Relaxed structures: amorphous SiO2/HfO2 with an oxide layer of 50% Dy and 50% Zr

Each slab has the added oxide between SiO2 below and HfO2 above. Learned potentials melted, quenched and relaxed it. DFT then relaxed only its middle, for up to 12 steps.

A slab (Dy4Hf24O110Si24Zr4), relaxed in r2SCAN:
166
Lattice="10.5 0 0 0 10.5 0 0 0 30" pbc="T T F"
O 2.996 5.014 5.483
O 5.246 6.572 5.823
O 5.366 3.873 5.883
Si 4.455 5.193 6.186
O 0.257 4.085 6.447
O 7.318 8.254 6.418
O 7.016 1.911 6.622
Si 1.819 4.564 6.55
O 10.146 8.079 6.772
Si 5.887 7.631 6.908
O 3.101 0.407 7.004
Si 5.922 2.995 7.144
O 2.465 3.141 7.071
O 1.563 6.036 7.214
O 4.772 8.794 7.161
Si 8.675 8.676 7.256
O 8.685 10.321 7.304
O 2.119 8.527 7.59
Si 8.118 1.306 7.656
Si 0.922 7.451 7.653
Si 3.418 9.474 7.737
Si 3.167 1.871 7.752
O 9.255 2.443 7.767
O 4.248 5.209 7.843
O 4.739 2.2 7.9
Si 10.026 3.853 7.9
O 6.521 4.073 8.235
O 9.201 5.213 8.301
O 6.17 6.789 8.281
O 8.483 7.932 8.681
Si 5.619 5.339 8.754
O 7.323 1.287 9.071
O 0.644 3.569 9.054
O 0.328 7.123 9.146
O 2.486 1.594 9.207
Si 9.276 6.598 9.2
O 3.622 9.763 9.339
Si 2.542 0.204 10.017
O 1.085 9.975 10.004
O 5.238 5.162 10.289
O 10.303 1.653 10.495
Si 6.815 1.353 10.641
Si 0.279 3.214 10.622
O 5.635 2.502 10.691
O 8.846 6.703 10.805
Si 10.442 0.126 10.933
O 9.183 9.608 10.915
O 6.08 10.437 11.048
O 9.611 4.128 11.191
Si 5.43 3.945 11.374
O 2.931 0.391 11.549
Si 8.754 8.188 11.604
O 7.943 1.659 11.73
O 1.56 3.331 11.665
O 7.196 8.218 11.991
O 6.729 4.375 12.187
O 4.071 3.932 12.279
Si 6.224 9.52 12.385
O 0.49 0.269 12.506
Zr 8.503 5.04 12.694
O 2.067 7.632 12.744
O 4.717 8.81 12.685
O 9.832 7.996 12.801
Si 2.078 0.565 12.902
Si 2.675 3.401 12.851
Si 3.289 8.53 13.427
O 2.746 1.901 13.498
O 0.09 5.642 13.455
Si 0.602 7.189 13.481
O 6.979 10.229 13.598
Dy 8.726 1.217 13.663
O 2.568 9.929 13.946
O 8.887 3.54 14.007
O 2.265 4.196 14.241
O 7.491 5.874 14.273
O 0.387 1.87 14.637
O 3.716 7.807 14.811
Zr 0.216 3.914 14.99
O 0.821 7.707 14.989
O 5.106 4.581 15.192
Dy 5.71 6.675 15.207
O 8.003 1.639 15.652
Dy 7.428 4.154 15.835
Zr 3.377 4.425 16.125
O 9.466 5.077 16.137
Dy 1.77 1.194 16.301
O 1.49 5.571 16.407
Zr 2.274 7.565 16.353
O 3.519 2.526 16.714
O 3.977 6.344 16.802
O 0.581 2.957 16.878
O 1.567 9.502 16.85
Si 7.315 1.21 17.029
O 6.58 5.909 17.045
O 6.387 10.389 17.229
O 6.399 2.563 17.255
Hf 10.362 5.803 17.765
O 8.564 1.151 18.18
O 1.551 7.456 18.337
O 9.492 7.728 18.327
O 8.941 4.291 18.438
O 3.729 4.408 18.398
O 3.74 0.72 18.524
O 0.855 0.835 18.534
Hf 0.455 9.268 18.55
Hf 4.834 2.587 18.564
Hf 5.249 5.965 18.561
O 4.473 7.981 18.671
Hf 10.426 2.722 18.79
O 0.89 4.537 18.892
Hf 5.28 9.837 18.898
O 6.078 4.107 19.363
O 6.128 1.233 19.613
O 6.93 6.453 19.697
O 6.972 9.328 19.87
Hf 8.341 7.802 20.041
Hf 7.957 0.7 20.086
Hf 2.515 0.862 20.127
Hf 7.878 4.568 20.078
Hf 2.858 7.698 20.109
O 1.657 9.425 20.101
Hf 2.499 4.45 20.154
O 1.386 2.587 20.273
O 9.45 9.649 20.36
O 3.907 2.58 20.471
O 9.001 2.569 20.451
O 4.189 6.04 20.483
O 9.284 6.056 20.58
O 1.704 6.197 20.61
O 4.102 9.687 20.615
O 2.912 0.857 22.199
O 8.163 0.857 22.188
O 2.913 4.336 22.197
O 8.164 4.335 22.189
O 2.926 7.846 22.194
O 8.177 7.846 22.184
O 0.193 0.848 22.395
O 5.441 0.847 22.394
O 0.194 4.341 22.395
O 5.442 4.341 22.393
O 0.204 7.844 22.385
O 5.452 7.845 22.382
Hf 4.325 2.595 22.685
Hf 9.577 2.594 22.678
Hf 4.337 6.094 22.676
Hf 9.59 6.092 22.671
Hf 4.337 9.595 22.678
Hf 9.589 9.594 22.67
Hf 1.667 0.845 23.785
Hf 6.92 0.846 23.777
Hf 1.669 4.341 23.784
Hf 6.92 4.341 23.777
Hf 1.675 7.843 23.778
Hf 6.927 7.844 23.77
O 2.971 6.093 24.148
O 8.222 6.093 24.14
O 2.971 9.597 24.15
O 8.222 9.597 24.139
O 0.519 2.594 24.208
O 2.963 2.596 24.166
O 5.772 2.595 24.206
O 8.214 2.595 24.157
O 0.53 6.097 24.202
O 5.782 6.099 24.198
O 0.529 9.591 24.201
O 5.783 9.592 24.2

A slab (Dy4Hf24O110Si24Zr4), relaxed in r2SCAN:
166
Lattice="10.5 0 0 0 10.5 0 0 0 29" pbc="T T F"
O 10.183 8.895 5.051
O 0.717 1.18 5.274
O 9.416 6.224 5.322
O 10.373 3.712 5.4
O 7.665 4.291 5.671
Si 0.645 10.102 5.746
O 4.187 0.811 5.769
O 5.076 3.48 5.814
Si 9.2 7.764 5.817
O 7.568 8.087 5.871
O 2.205 9.547 5.902
O 2.51 2.918 5.951
Si 9.216 4.729 5.976
Si 0.905 2.618 6.077
O 4.89 8.663 6.224
Si 3.995 2.358 6.343
Si 6.223 4.49 6.419
O 5.842 6.102 6.381
Si 3.746 9.859 6.442
Si 6.169 7.696 6.68
O 10.27 10.38 7.079
O 9.73 7.758 7.352
O 9.373 4.705 7.606
O 0.59 2.769 7.697
O 6.368 3.982 7.947
O 4.166 2.169 7.963
Si 9.988 9.17 8.093
O 3.679 10.112 8.062
O 6.127 0.39 8.244
O 6.428 7.874 8.303
Si 10.389 3.931 8.618
Si 4.596 0.791 8.725
O 0.977 9.071 8.713
O 8.571 9.499 8.77
O 8.341 1.625 9.013
O 3.91 4.763 8.974
Si 7.514 0.218 9.07
O 1.2 4.745 9.19
Si 5.474 4.32 9.27
O 2.388 7.008 9.342
Si 2.586 5.409 9.683
Si 6.314 7.236 9.78
O 6.192 5.631 9.892
O 9.667 3.504 10.008
Si 1.371 8.105 9.979
O 4.581 0.909 10.318
O 5.617 3.092 10.297
O 10.408 7.489 10.407
Si 8.822 2.207 10.464
O 7.697 7.619 10.492
O 5.033 7.87 10.511
O 6.986 0.276 10.609
Si 6.01 1.624 10.968
O 9.79 1.09 11.172
O 2.916 5.5 11.288
Si 9.063 7.682 11.28
O 2.112 8.627 11.363
O 7.615 2.497 11.542
Zr 3.81 7.233 11.89
O 9.108 9.101 12.048
O 9.013 6.435 12.323
Si 9.569 0.095 12.428
O 5.657 1.313 12.553
O 5.289 6.368 12.953
O 4.468 9.177 12.983
O 0.508 10.434 13.181
Si 4.939 0.148 13.449
Zr 2.277 9.504 13.521
O 8.665 0.746 13.612
O 5.145 3.657 13.576
O 3.433 0.759 13.731
O 7.323 4.929 13.844
Si 8.48 6.101 13.777
O 2.711 7.507 13.817
Si 5.649 5.143 13.899
Dy 7.181 2.38 13.955
Dy 3.076 2.919 14.176
O 7.974 7.396 14.623
O 5.995 0.087 14.667
O 1.022 2.466 14.742
O 9.741 5.65 14.702
O 2.167 4.865 14.888
Dy 10.242 0.744 15.298
O 5.037 5.555 15.376
O 1.712 9.729 15.398
Dy 6.267 8.571 15.539
O 9.119 2.757 15.586
Hf 2.832 6.593 15.628
Zr 0.364 4.102 15.663
O 6.515 3.158 16.044
O 3.714 2.748 16.182
O 1.034 7.119 16.216
O 4.216 8.193 16.24
Hf 9.305 7.049 16.341
O 9.703 9.01 16.341
Zr 4.854 4.048 16.9
O 9.182 4.964 17.114
O 7.344 7.186 17.162
Hf 1.074 9.144 17.224
O 0.666 0.762 17.321
Hf 8.072 3.104 17.301
O 5.813 9.693 17.445
O 8.449 0.95 17.52
O 1.094 4.169 17.525
O 3.559 5.638 17.507
Si 4.251 8.943 17.738
O 3.39 10.361 17.893
O 2.633 8.112 18.219
O 10.128 7.07 18.317
O 6.665 4.647 18.358
O 6.749 2.208 18.736
Hf 7.009 0.174 18.764
Hf 10.368 4.951 18.817
O 4.258 3.176 18.948
O 4.912 7.905 18.912
Hf 10.206 1.143 19.025
O 9.506 3.108 18.979
Hf 6.725 6.811 19.017
O 0.166 9.524 19.078
Hf 3.382 1.34 19.201
Hf 3.267 6.512 19.244
O 7.682 8.643 19.344
Hf 9.527 8.157 19.829
O 5.061 0.6 19.94
O 1.554 1.081 19.945
Hf 5.966 3.545 19.891
O 1.482 5.775 19.922
O 5.061 5.616 19.999
O 8.477 6.071 19.964
O 8.567 0.456 20.051
O 3.214 1.988 21.599
O 6.713 1.985 21.6
O 10.22 1.99 21.601
O 3.212 7.237 21.598
O 6.717 7.234 21.595
O 10.224 7.24 21.599
O 3.21 4.71 21.796
O 6.713 4.708 21.792
O 10.214 4.711 21.792
O 3.215 9.961 21.799
O 6.714 9.958 21.793
O 10.216 9.96 21.798
Hf 1.465 0.576 22.085
Hf 4.963 0.574 22.084
Hf 8.463 0.572 22.085
Hf 1.463 5.827 22.082
Hf 4.961 5.822 22.078
Hf 8.462 5.823 22.08
Hf 3.21 3.237 23.184
Hf 6.711 3.236 23.184
Hf 10.213 3.239 23.185
Hf 3.214 8.486 23.184
Hf 6.714 8.484 23.182
Hf 10.217 8.488 23.186
O 1.464 1.946 23.558
O 4.962 1.941 23.557
O 8.46 1.941 23.556
O 1.46 4.388 23.611
O 4.962 4.382 23.606
O 8.462 4.383 23.607
O 1.464 7.194 23.558
O 4.965 7.189 23.551
O 8.465 7.191 23.551
O 1.466 9.636 23.614
O 4.966 9.631 23.609
O 8.462 9.633 23.61

A slab (Dy4Hf24O110Si24Zr4), relaxed in r2SCAN:
166
Lattice="10.5 0 0 0 10.5 0 0 0 29" pbc="T T F"
O 1.71 0.561 5.098
O 2.025 3.406 5.226
O 8.828 3.955 5.537
O 2.77 6.049 5.488
O 9.518 6.581 5.478
O 4.935 7.755 5.601
O 2.35 8.626 5.606
O 10.242 9.147 5.572
Si 1.447 2 5.819
O 10.325 1.927 5.942
Si 1.227 9.735 5.942
O 7.623 1.511 6.047
Si 3.375 7.465 6.057
Si 2.111 4.739 6.202
O 7.717 8.217 6.153
Si 8.882 2.516 6.314
Si 9.522 5.212 6.321
Si 9.323 7.994 6.261
Si 6.15 8.318 6.573
O 0.576 4.932 6.7
O 5.924 9.937 6.665
Si 6.875 0.625 7.213
O 2.175 1.933 7.277
O 3.033 4.495 7.498
O 1.116 10.161 7.531
O 8.635 5.38 7.688
O 3.365 7.484 7.682
O 9.944 7.774 7.767
O 8.842 2.826 7.912
O 5.944 7.46 7.953
O 8.086 10.448 8.058
O 5.98 1.523 8.205
Si 1.67 0.915 8.429
Si 8.258 4.146 8.664
Si 0.365 8.749 8.726
Si 4.543 7.228 8.771
O 6.67 3.954 8.887
O 2.92 0.14 9.097
Si 3.389 4.424 9.064
O 4.25 3.097 9.238
Si 5.787 2.686 9.321
O 4.253 5.769 9.407
O 0.855 1.793 9.49
O 1.711 8.454 9.496
O 10.021 9.77 9.548
Si 8.403 10.033 9.623
O 4.309 8.413 9.839
O 2.075 4.143 9.949
O 8.859 4.189 10.105
Si 3.027 9.358 10.144
O 7.801 8.621 10.168
O 8.171 0.723 10.65
Si 1.412 2.824 10.685
O 6.11 2.342 10.834
O 10.471 5.944 10.872
Si 9.686 4.607 11.388
O 2.476 2.019 11.54
O 0.248 3.386 11.623
O 3.31 10.061 11.55
Si 7.883 8.167 11.787
Si 0.3 6.989 12.05
O 1.693 7.786 12.033
O 6.968 6.883 12.072
O 9.443 7.902 12.17
Si 8.318 0.519 12.301
Si 5.97 2.427 12.444
Si 3.184 0.894 12.52
O 7.596 9.572 12.573
O 9.804 0.696 12.74
O 8.78 4.809 12.666
O 4.613 1.642 12.852
O 7.284 1.601 13.013
O 6.014 3.877 13.135
O 0.564 6.104 13.396
O 2.41 0.517 13.823
Zr 7.228 5.697 13.766
Zr 2.159 7.542 14.094
O 4.106 7.909 14.131
Dy 0.432 1.188 14.554
O 1.818 3.163 14.612
O 7.266 7.523 14.591
O 9.608 2.986 14.729
O 0.832 8.741 14.719
Zr 0.341 4.518 14.832
Dy 3.981 3.429 15.131
Dy 7.723 2.104 15.35
O 5.716 5.455 15.321
O 9.081 5.752 15.366
O 2.115 5.892 15.412
Dy 9.34 8.125 15.412
O 9.097 0.367 15.537
Zr 5.509 8.018 15.451
O 5.539 2.08 15.704
O 5.966 9.864 15.667
O 7.465 3.998 17.027
O 0.381 4.363 16.997
O 8.233 8.929 17.041
Hf 5.307 0.572 17.111
O 3.496 1.764 17.138
O 3.821 4.409 17.128
O 4.239 7.042 17.09
O 0.442 1.567 17.23
O 0.198 6.898 17.201
O 3.705 9.671 17.186
O 7.312 6.633 17.35
O 0.447 9.547 17.265
O 7.399 1.259 17.413
Hf 2.056 5.608 17.439
Hf 5.686 5.44 17.457
Hf 9.054 5.484 17.47
Hf 9.205 0.167 17.591
Hf 2.057 0.232 17.732
O 5.797 9.3 18.563
Hf 0.361 2.93 18.731
Hf 4.021 8.255 18.742
Hf 7.374 2.816 18.76
Hf 3.821 2.974 18.776
Hf 7.459 8.136 18.758
Hf 0.352 8.184 18.806
O 5.653 4.012 18.888
O 9.134 4.024 18.917
O 2.059 4.087 18.893
O 5.454 1.535 19.087
O 2.205 6.812 19.064
O 9.167 1.552 19.207
O 9.138 6.732 19.194
O 5.589 6.764 19.224
O 2.142 9.309 19.152
O 9.174 9.34 19.235
O 2.109 1.571 19.278
O 0.368 2.666 20.872
O 3.874 2.662 20.878
O 7.375 2.669 20.883
O 0.373 7.912 20.868
O 3.883 7.91 20.873
O 7.39 7.917 20.877
O 0.376 0.138 21.062
O 3.882 0.135 21.065
O 7.38 0.139 21.072
O 0.378 5.384 21.07
O 3.88 5.383 21.074
O 7.379 5.39 21.08
Hf 2.127 1.25 21.351
Hf 5.63 1.254 21.363
Hf 9.127 1.258 21.357
Hf 2.129 6.496 21.355
Hf 5.63 6.501 21.362
Hf 9.132 6.505 21.359
Hf 0.375 3.913 22.461
Hf 3.875 3.912 22.465
Hf 7.377 3.919 22.47
Hf 0.38 9.166 22.452
Hf 3.881 9.164 22.456
Hf 7.385 9.167 22.462
O 2.12 2.616 22.826
O 5.622 2.619 22.839
O 9.128 2.624 22.835
O 2.129 7.869 22.821
O 5.635 7.87 22.832
O 9.139 7.873 22.834
O 2.127 5.06 22.889
O 5.624 5.062 22.894
O 9.129 5.067 22.89
O 2.131 10.31 22.876
O 5.63 10.31 22.886
O 9.133 10.317 22.884

A slab (Dy4Hf24O110Si24Zr4), relaxed in r2SCAN:
166
Lattice="10.5 0 0 0 10.5 0 0 0 29" pbc="T T F"
O 8.546 9.016 5.025
O 9.991 1.163 5.222
O 8.214 6.169 5.255
O 1.482 3.083 5.65
O 9.409 3.753 5.668
Si 7.879 7.685 5.788
Si 9.007 10.452 5.777
O 6.736 4.058 5.851
O 2.165 5.665 5.934
O 6.249 7.796 5.944
O 7.59 0.715 5.993
Si 10.462 2.546 6.011
Si 8.198 4.75 6.098
O 3.49 7.952 6.237
O 4.088 3.887 6.271
Si 2.477 4.132 6.418
O 5.176 10.099 6.46
Si 4.969 8.501 6.682
Si 2.273 7.023 6.832
Si 5.566 3.624 6.899
O 0.841 7.789 6.881
Si 6.334 0.602 7.012
O 9.816 9.944 7.102
O 5.664 2.043 7.212
O 8.616 7.689 7.226
O 10.492 2.224 7.594
Si 10.016 8.405 7.603
O 8.33 4.993 7.714
O 2.137 4.033 8.003
O 5.89 4.426 8.298
O 4.992 8.235 8.271
O 6.987 0.029 8.377
O 2.608 6.528 8.357
Si 7.31 4.896 8.978
Si 10.409 1.495 9.051
Si 2.323 5.173 9.151
O 0.013 8.546 9.154
O 1.159 0.471 9.273
O 2.694 8.761 9.398
O 9.12 0.647 9.479
Si 4.336 8.909 9.655
Si 7.562 0.442 9.826
Si 1.266 9.415 9.774
O 0.907 5.15 9.934
O 10.291 2.743 10.059
O 3.466 4.916 10.268
O 4.418 10.369 10.294
O 6.975 1.827 10.431
O 7.574 5.095 10.452
O 5.176 8.005 10.757
O 7.356 9.682 10.776
Si 0.555 3.872 10.862
O 4.58 2.707 11.094
O 1.923 3.174 11.429
O 1.227 9.414 11.419
Si 3.451 3.798 11.491
Si 6.554 8.486 11.528
Si 6.069 2.351 11.698
O 7.594 7.3 11.709
O 10.213 4.351 12.142
O 0.376 6.952 12.102
O 6.742 3.575 12.47
Dy 3.606 10.372 12.455
Zr 7.178 5.575 12.645
Si 1.161 8.26 12.592
O 5.745 1.083 12.671
O 3.569 4.326 12.999
O 2.718 8.051 13.006
O 6.141 9.092 12.974
Si 10.483 5.716 13.094
O 5.418 6.254 13.066
O 2.618 1.32 13.56
O 9.005 5.915 13.742
Zr 3.569 6.214 13.842
O 0.292 8.836 13.814
Si 6.083 10.469 13.854
Dy 1.112 2.921 14.01
O 1.252 5.399 13.99
O 10.399 1.024 14.173
O 4.638 10.306 14.525
O 7.311 0.36 14.735
Si 0.27 10.119 14.835
O 9.539 3.215 14.895
O 7.17 6.2 15.563
O 4.192 6.323 15.62
Zr 8.738 1.463 15.74
O 9.442 9.867 15.709
Dy 3.219 1.027 15.781
Dy 8.806 7.803 15.783
O 1.55 10.042 15.809
O 1.846 2.724 15.94
O 7.281 2.926 16.011
Zr 8.611 4.648 15.961
O 10.103 6.149 16.213
Hf 5.665 6.238 17.046
O 4.822 4.314 17.334
O 4.976 1.078 17.422
O 10.176 1.239 17.392
O 9.787 4.039 17.513
O 5.008 8.241 17.471
O 7.564 8.253 17.526
O 7.59 0.955 17.611
O 10.183 8.208 17.618
O 7.299 4.815 17.741
O 2.191 8.075 17.688
O 2.263 1.028 17.828
Hf 6.24 2.883 17.838
O 1.989 4.683 17.77
Hf 0.929 6.451 17.831
Hf 0.994 2.846 17.912
Hf 0.987 9.813 17.981
Hf 6.207 9.826 18.011
O 4.745 6.265 18.964
Hf 3.574 4.582 19.105
Hf 3.642 8.036 19.131
Hf 3.695 1.121 19.242
Hf 8.95 1.154 19.201
Hf 8.754 4.622 19.237
O 10.06 6.247 19.232
Hf 8.785 8.058 19.198
O 4.796 2.833 19.369
O 4.784 9.865 19.43
O 10.026 9.935 19.384
O 7.492 2.833 19.525
O 10.098 2.775 19.539
O 2.282 2.841 19.595
O 2.298 6.385 19.64
O 2.247 9.78 19.627
O 7.465 9.785 19.64
O 7.625 6.405 19.721
O 3.426 1.085 21.298
O 8.678 1.087 21.306
O 3.425 4.589 21.299
O 8.675 4.59 21.306
O 3.427 8.088 21.298
O 8.678 8.086 21.305
O 0.899 1.092 21.497
O 6.151 1.094 21.497
O 0.897 4.592 21.494
O 6.15 4.593 21.498
O 0.9 8.091 21.496
O 6.151 8.093 21.499
Hf 2.013 2.843 21.782
Hf 7.265 2.843 21.789
Hf 2.014 6.342 21.782
Hf 7.266 6.343 21.791
Hf 2.015 9.842 21.783
Hf 7.266 9.843 21.79
Hf 4.678 1.091 22.883
Hf 9.93 1.091 22.889
Hf 4.678 4.591 22.883
Hf 9.93 4.591 22.889
Hf 4.678 8.092 22.884
Hf 9.93 8.091 22.888
O 0.576 2.843 23.31
O 3.383 2.84 23.253
O 5.824 2.842 23.311
O 8.635 2.843 23.262
O 0.578 6.341 23.309
O 3.385 6.343 23.254
O 5.825 6.341 23.311
O 8.636 6.343 23.265
O 0.577 9.843 23.309
O 3.385 9.839 23.256
O 5.825 9.844 23.31
O 8.637 9.839 23.263

A slab (Dy4Hf24O110Si24Zr4), relaxed in r2SCAN:
166
Lattice="10.5 0 0 0 10.5 0 0 0 29" pbc="T T F"
O 1.194 2.421 5.024
O 9.444 0.815 5.383
O 3.773 2.955 5.449
O 1.853 4.984 5.406
O 1.628 7.661 5.502
Si 2.246 3.444 5.741
O 3.962 6.274 5.728
O 5.391 8.342 5.658
O 7.312 9.922 5.682
O 5.031 0.62 5.798
Si 0.433 1.247 5.846
O 1.341 10.381 5.802
O 9.752 8.802 5.972
Si 2.404 6.354 6.096
O 6.418 5.698 6.229
Si 0.856 8.887 6.24
Si 8.786 10.09 6.235
Si 5.823 9.786 6.271
Si 4.861 2.137 6.356
O 6.269 3.005 6.368
Si 5.295 6.881 6.371
Si 6.443 4.4 7.221
O 0.125 1.775 7.349
O 2.088 3.343 7.34
O 2.34 6.485 7.726
O 1.108 8.76 7.837
O 4.353 1.982 7.907
O 5.719 9.681 7.9
O 8.699 10.322 7.85
O 5.27 7.155 7.973
O 5.158 4.375 8.216
Si 0.986 2.712 8.329
O 7.704 4.504 8.252
Si 1.553 7.498 8.739
Si 5.941 8.342 8.829
O 0.121 3.906 8.976
O 7.546 8.244 8.995
Si 4.924 3.004 9.078
Si 8.293 9.693 9.261
O 1.677 1.76 9.421
O 0.215 7.004 9.556
O 6.372 2.991 9.869
Si 7.326 4.335 9.866
O 2.584 7.758 9.947
O 9.69 9.38 10.043
O 3.563 0.131 10.287
O 7.462 0.07 10.309
O 3.863 2.838 10.274
O 5.252 8.576 10.255
Si 10.004 3.31 10.415
Si 2.859 1.579 10.482
O 9.673 1.762 10.49
O 8.693 4.166 10.687
Si 10.039 7.967 10.696
O 6.777 5.569 10.802
Si 4.4 9.562 11.175
O 8.792 7.191 11.322
Si 2.23 7.57 11.542
O 0.443 3.609 11.745
O 0.745 8.331 11.792
Zr 8.575 0.705 11.889
O 2.296 1.676 11.981
Si 7.604 6.328 12.039
O 3.399 8.575 12.107
O 2.056 6.16 12.219
O 5.077 10.319 12.422
Si 1.084 2.415 12.773
O 6.4 7.154 12.779
O 9.108 9.604 12.883
O 7.325 1.725 12.985
O 10.46 1.353 13.248
Dy 0.312 5.403 13.294
O 8.461 5.624 13.263
O 4.403 5.524 13.681
O 1.674 3.402 13.89
Si 5.476 6.645 14.012
Hf 0.244 9.569 13.999
Zr 4.001 9.746 14.014
O 2.131 10.174 14.082
Si 7.163 2.415 14.437
O 5.756 3.129 14.688
O 8.51 3.347 14.661
Dy 3.714 3.862 14.747
O 0.504 7.669 14.674
O 4.607 7.9 14.705
O 10.4 5.08 15.34
O 6.36 6.247 15.336
O 4.648 0.366 15.484
Zr 8.265 5.287 15.499
O 7.485 1.337 15.666
O 10.036 10.3 15.726
O 7.231 9.142 15.851
Dy 9.646 1.974 16.155
O 2.606 4.74 16.398
Hf 0.828 6.563 16.491
O 9.095 6.845 16.499
Hf 6.17 0.108 16.633
Zr 8.951 8.822 16.744
Hf 4.684 7.219 16.777
O 2.711 7.499 16.962
O 7.952 4.137 17.119
O 5.357 8.898 17.659
O 0.647 2.355 17.756
O 5.321 5.686 17.758
O 0.26 8.306 17.904
O 5.961 1.543 18.103
O 0.525 5.335 18.07
O 8.752 1.54 18.226
Hf 2.124 3.843 18.176
O 3.365 2.345 18.505
Hf 7.369 3.011 18.574
O 8.323 9.28 18.553
Dy 2.219 8.647 19.003
Hf 10.301 1.871 19.531
O 3.092 4.91 19.47
O 3.906 7.447 19.491
O 3.75 10.216 19.55
Hf 4.645 1.506 19.683
Hf 4.866 5.558 19.693
Hf 5.399 8.835 19.746
O 8.859 3.576 19.812
Hf 10.016 5.267 19.793
O 8.837 6.787 19.755
Hf 9.712 8.526 19.776
O 5.931 3.575 19.995
O 0.522 10.465 19.999
O 0.914 3.522 20.142
O 0.9 7.242 20.217
O 6.224 0.116 20.269
O 6.255 7.088 20.264
O 4.937 1.827 21.837
O 10.187 1.828 21.835
O 4.935 5.33 21.836
O 10.185 5.33 21.834
O 4.935 8.828 21.834
O 10.186 8.83 21.834
O 2.215 1.821 22.031
O 7.464 1.823 22.032
O 2.214 5.32 22.031
O 7.465 5.32 22.033
O 2.214 8.821 22.031
O 7.464 8.821 22.03
Hf 1.101 0.071 22.32
Hf 6.351 0.071 22.319
Hf 1.101 3.571 22.319
Hf 6.351 3.573 22.32
Hf 1.102 7.071 22.317
Hf 6.351 7.071 22.319
Hf 3.687 1.82 23.421
Hf 8.938 1.822 23.421
Hf 3.686 5.321 23.42
Hf 8.938 5.321 23.419
Hf 3.687 8.82 23.419
Hf 8.937 8.821 23.42
O 2.542 0.07 23.845
O 4.983 0.073 23.791
O 7.792 0.071 23.844
O 10.233 0.076 23.793
O 2.541 3.57 23.846
O 4.982 3.575 23.792
O 7.792 3.571 23.848
O 10.233 3.577 23.789
O 2.542 7.07 23.843
O 4.982 7.076 23.792
O 7.793 7.071 23.845
O 10.233 7.076 23.79
